Relaxed point defects in LiNbO3 (R-3)

Each is one defect in a periodic cell, named by the atoms that it adds and removes. Nearby atoms may have rearranged, and its site needn't be the most stable one. Unless it was free, the lattice is the bulk crystal's, which may come from another functional.

He in place of one Li atom (HeLi15Nb16O48, atomic moments summing to 0.8 μB), loosely relaxed in HSE06:
80
Lattice="-5.209 -9.0223 0 -10.4181 0 0 -5.209 -3.0074 -9.4789" pbc="T T T"
Nb -12.857 -4.483 -9.265
Nb -15.628 -9.024 -9.173
Nb -10.454 -9.028 -9.158
Nb -7.801 -4.496 -9.155
O -14.632 -10.388 -8.368
O -17.33 -9.179 -8.379
O -12.143 -9.22 -8.352
O -14.923 -7.407 -8.421
O -9.741 -7.412 -8.395
O -11.994 -5.905 -8.392
O -6.758 -5.887 -8.393
O -9.53 -4.733 -8.396
O -12.331 -2.944 -8.357
O -9.287 -10.232 -8.344
O -7.323 -2.898 -8.34
O -14.613 -5 -8.233
He -5.126 -3.15 -7.809
Li -13.029 -7.521 -7.405
Li -7.809 -7.521 -7.418
Li -10.385 -2.998 -7.397
Li -18.311 -10.555 -6.756
Li -12.941 -10.572 -6.772
Li -15.676 -5.996 -6.706
Li -10.412 -6.018 -6.75
O -16.304 -10.61 -5.853
O -13.916 -8.813 -5.851
O -11.149 -10.582 -5.799
O -8.717 -8.82 -5.838
O -16.659 -7.64 -5.849
O -11.454 -7.631 -5.832
O -13.702 -6.098 -5.831
O -8.499 -6.108 -5.837
O -6.101 -4.383 -5.789
O -11.292 -4.32 -5.841
O -13.996 -3.102 -5.8
O -8.837 -3.14 -5.843
Nb -15.627 -9.026 -5.075
Nb -13.013 -4.509 -5.058
Nb -10.43 -9.026 -5.05
Nb -7.812 -4.523 -5.044
Nb -5.204 -3.012 -4.46
Nb -13.03 -7.516 -4.399
Nb -7.821 -7.53 -4.403
Nb -10.41 -3.011 -4.415
O -12.004 -8.894 -3.597
O -6.783 -8.914 -3.63
O -14.745 -7.725 -3.621
O -9.529 -7.723 -3.604
O -7.148 -5.955 -3.598
O -12.34 -5.938 -3.609
O -9.385 -4.384 -3.605
O -4.175 -4.384 -3.627
O -12.111 -3.21 -3.609
O -6.911 -3.212 -3.622
O -9.729 -1.423 -3.633
O -4.535 -1.433 -3.624
Li -7.827 -1.538 -2.799
Li -10.42 -6.019 -2.731
Li -5.197 -5.996 -2.734
Li -2.629 -1.496 -2.744
Li -15.628 -9.001 -2.056
Li -10.392 -9.003 -2.09
Li -13.033 -4.526 -2.11
Li -7.816 -4.506 -2.063
O -8.482 -9.11 -1.151
O -14.073 -6.131 -1.171
O -11.112 -4.591 -1.169
O -11.325 -7.308 -1.09
O -6.103 -7.334 -1.072
O -8.854 -6.145 -1.119
O -5.888 -4.595 -1.127
O -8.71 -2.771 -1.135
O -3.463 -2.82 -1.146
O -11.405 -1.56 -1.068
O -6.198 -1.61 -1.123
O -13.764 -9.079 -1.037
Nb -10.433 -3.037 -0.389
Nb -13.061 -7.453 -0.312
Nb -7.839 -7.534 -0.322
Nb -5.131 -3.056 -0.336

He in place of one Li atom (HeLi15Nb16O48, charge -1), loosely relaxed in HSE06:
80
Lattice="-5.209 -9.0223 0 -10.4181 0 0 -5.209 -3.0074 -9.4789" pbc="T T T"
Nb -15.626 -9.022 -9.17
Nb -10.425 -9.015 -9.162
Nb -13.007 -4.504 -9.161
Nb -7.813 -4.53 -9.163
O -14.627 -10.409 -8.381
O -9.28 -10.245 -8.365
O -17.326 -9.195 -8.381
O -12.127 -9.229 -8.362
O -14.927 -7.462 -8.378
O -9.735 -7.417 -8.396
O -11.97 -5.905 -8.396
O -6.779 -5.893 -8.363
O -14.646 -4.885 -8.362
O -9.543 -4.725 -8.393
O -12.342 -2.924 -8.365
O -7.329 -2.916 -8.361
He -5.213 -3.007 -7.578
Li -13.019 -7.516 -7.449
Li -7.815 -7.527 -7.447
Li -10.402 -3.008 -7.447
Li -18.291 -10.562 -6.81
Li -12.949 -10.564 -6.808
Li -10.413 -6.014 -6.802
Li -15.615 -5.945 -6.803
O -16.298 -10.61 -5.854
O -13.909 -8.816 -5.855
O -16.658 -7.644 -5.854
O -11.168 -10.574 -5.772
O -8.718 -8.827 -5.84
O -11.451 -7.626 -5.837
O -13.697 -6.077 -5.838
O -8.495 -6.109 -5.837
O -6.088 -4.389 -5.776
O -11.294 -4.31 -5.838
O -13.988 -3.08 -5.778
O -8.828 -3.142 -5.841
Nb -15.622 -9.024 -5.082
Nb -10.428 -9.018 -5.045
Nb -13.012 -4.495 -5.045
Nb -7.803 -4.526 -5.046
Nb -13.025 -7.508 -4.411
Nb -7.815 -7.536 -4.411
Nb -10.398 -3.011 -4.411
Nb -5.202 -3.011 -4.447
O -12.004 -8.877 -3.6
O -6.776 -8.917 -3.634
O -14.742 -7.715 -3.635
O -9.522 -7.72 -3.61
O -7.139 -5.964 -3.603
O -12.338 -5.932 -3.614
O -9.383 -4.395 -3.611
O -4.17 -4.377 -3.615
O -12.096 -3.206 -3.601
O -6.908 -3.221 -3.618
O -9.72 -1.418 -3.637
O -4.538 -1.426 -3.619
Li -10.416 -6.015 -2.686
Li -5.195 -6.002 -2.702
Li -7.803 -1.518 -2.699
Li -2.617 -1.504 -2.701
Li -15.627 -9.018 -2.039
Li -10.416 -9.018 -2.046
Li -13.015 -4.51 -2.048
Li -7.812 -4.514 -2.047
O -8.483 -9.11 -1.171
O -14.061 -6.137 -1.174
O -8.7 -2.796 -1.171
O -13.729 -9.092 -1.086
O -11.321 -7.311 -1.124
O -6.095 -7.347 -1.085
O -8.838 -6.147 -1.12
O -11.084 -4.581 -1.121
O -5.892 -4.596 -1.133
O -3.489 -2.807 -1.134
O -11.422 -1.604 -1.086
O -6.238 -1.617 -1.132
Nb -5.206 -3.007 -0.351
Nb -13.04 -7.486 -0.333
Nb -7.83 -7.549 -0.33
Nb -10.382 -3.002 -0.33
